Relaxed crystal structures

Sr2Bi3Fe3O12 (P1), relaxed in r2SCAN:
{"group": "P1", "cell": {"a": 5.567, "b": 5.667, "c": 8.125, "alpha": 90.31, "beta": 89.77, "gamma": 89.63}, "sites": [["Bi", "1a", 0.99, 0.048, 0.232], ["Bi", "1a", 0.5115, 0.4151, 0.791], ["Sr", "1a", -0.0184, 0.9326, 0.7678], ["Sr", "1a", 0.4829, 0.4988, 0.2493], ["Bi", "1a", 0.4634, -0.0359, 0.5067], ["Fe", "1a", 0.4727, -0.0486, 0.0078], ["Fe", "1a", -0.0203, 0.4855, 0.0078], ["Fe", "1a", -0.0317, 0.4712, 0.5094], ["O", "1a", 0.011, 0.4353, 0.2564], ["O", "1a", 0.8965, 0.4737, 0.7582], ["O", "1a", 0.3844, 0.9566, 0.2498], ["O", "1a", 0.5165, 0.0055, 0.7636], ["O", "1a", 0.6648, 0.2609, 0.0197], ["O", "1a", 0.7545, 0.7551, 0.0334], ["O", "1a", 0.2628, 0.6739, 0.9736], ["O", "1a", 0.1642, 0.1691, 0.9984], ["O", "1a", 0.6595, 0.2721, 0.4837], ["O", "1a", 0.7615, 0.751, 0.4703], ["O", "1a", 0.2531, 0.6633, 0.5464], ["O", "1a", 0.1419, 0.1603, 0.5205]]}

Sr4MnFeN4 (Cm), relaxed in r2SCAN:
{"group": "Cm", "cell": {"a": 11.404, "b": 5.339, "c": 7.024, "beta": 121.45}, "sites": [["Sr", "2a", 0.548, 0, 0.779], ["Sr", "2a", 0.4684, 0, 0.2259], ["Sr", "2a", 0.8242, 0, 0.3927], ["Sr", "2a", 0.1867, 0, 0.6046], ["Mn", "2a", 0.1254, 0, 0.1211], ["Fe", "2a", 0.8746, 0, 0.8686], ["N", "2a", 0.3027, 0, 0.3561], ["N", "2a", 0.6971, 0, 0.6205], ["N", "2a", 0.0211, 0, 0.8075], ["N", "2a", 0.9895, 0, 0.1897]]}

Sr4CoFeN4 (Cm), relaxed in r2SCAN:
{"group": "Cm", "cell": {"a": 11.409, "b": 5.291, "c": 7.233, "beta": 124.16}, "sites": [["Sr", "2a", 0.547, 0, 0.779], ["Sr", "2a", 0.4429, 0, 0.2102], ["Sr", "2a", 0.813, 0, 0.3963], ["Sr", "2a", 0.1737, 0, 0.5766], ["Co", "2a", 0.1242, 0, 0.1174], ["Fe", "2a", 0.8694, 0, 0.8696], ["N", "2a", 0.3004, 0, 0.3776], ["N", "2a", 0.6864, 0, 0.611], ["N", "2a", 0.011, 0, 0.8113], ["N", "2a", 0.9605, 0, 0.175]]}

SrCoFeO4 (Cc), relaxed in r2SCAN:
{"group": "Cc", "cell": {"a": 5.368, "b": 8.942, "c": 8.454, "beta": 93.2}, "sites": [["Sr", "4a", 0, 0.0104, 0.25], ["Fe", "4a", 0.4377, 0.1999, 0.0728], ["Co", "4a", 0.9524, 0.3409, 0.9771], ["O", "4a", 0.7785, 0.2168, 0.0995], ["O", "4a", 0.289, 0.3698, 0.9804], ["O", "4a", 0.2923, 0.0266, 0.9986], ["O", "4a", 0.3374, 0.2231, 0.276]]}

SrFe2O4 (Cc), relaxed in r2SCAN:
{"group": "Cc", "cell": {"a": 5.366, "b": 9.019, "c": 8.496, "beta": 92.37}, "sites": [["Sr", "4a", 0, 0.01, 0.25], ["Fe", "4a", 0.4507, 0.1999, 0.0733], ["Fe", "4a", 0.9562, 0.3464, 0.975], ["O", "4a", 0.7923, 0.2169, 0.1038], ["O", "4a", 0.3017, 0.3707, 0.9882], ["O", "4a", 0.3008, 0.0297, 0.995], ["O", "4a", 0.3443, 0.2157, 0.2775]]}

SrMnFeO4 (Cc), relaxed in r2SCAN:
{"group": "Cc", "cell": {"a": 5.462, "b": 9.055, "c": 8.238, "beta": 96.89}, "sites": [["Sr", "4a", 0, 0.0142, 0.25], ["Fe", "4a", 0.437, 0.2069, 0.0767], ["Mn", "4a", 0.9558, 0.34, 0.9868], ["O", "4a", 0.7751, 0.2274, 0.1107], ["O", "4a", 0.2864, 0.38, 0.9784], ["O", "4a", 0.3045, 0.0247, 1.0159], ["O", "4a", 0.3459, 0.2404, 0.2879]]}

SrCoFeO4 (Cc), relaxed in r2SCAN+U:
{"group": "Cc", "cell": {"a": 5.4, "b": 8.975, "c": 8.463, "beta": 93}, "sites": [["Sr", "4a", 0, 0.0107, 0.25], ["Fe", "4a", 0.4397, 0.1994, 0.0717], ["Co", "4a", 0.9524, 0.3406, 0.9764], ["O", "4a", 0.7813, 0.2167, 0.1006], ["O", "4a", 0.288, 0.3698, 0.9791], ["O", "4a", 0.2909, 0.026, 0.9979], ["O", "4a", 0.3353, 0.2246, 0.2758]]}
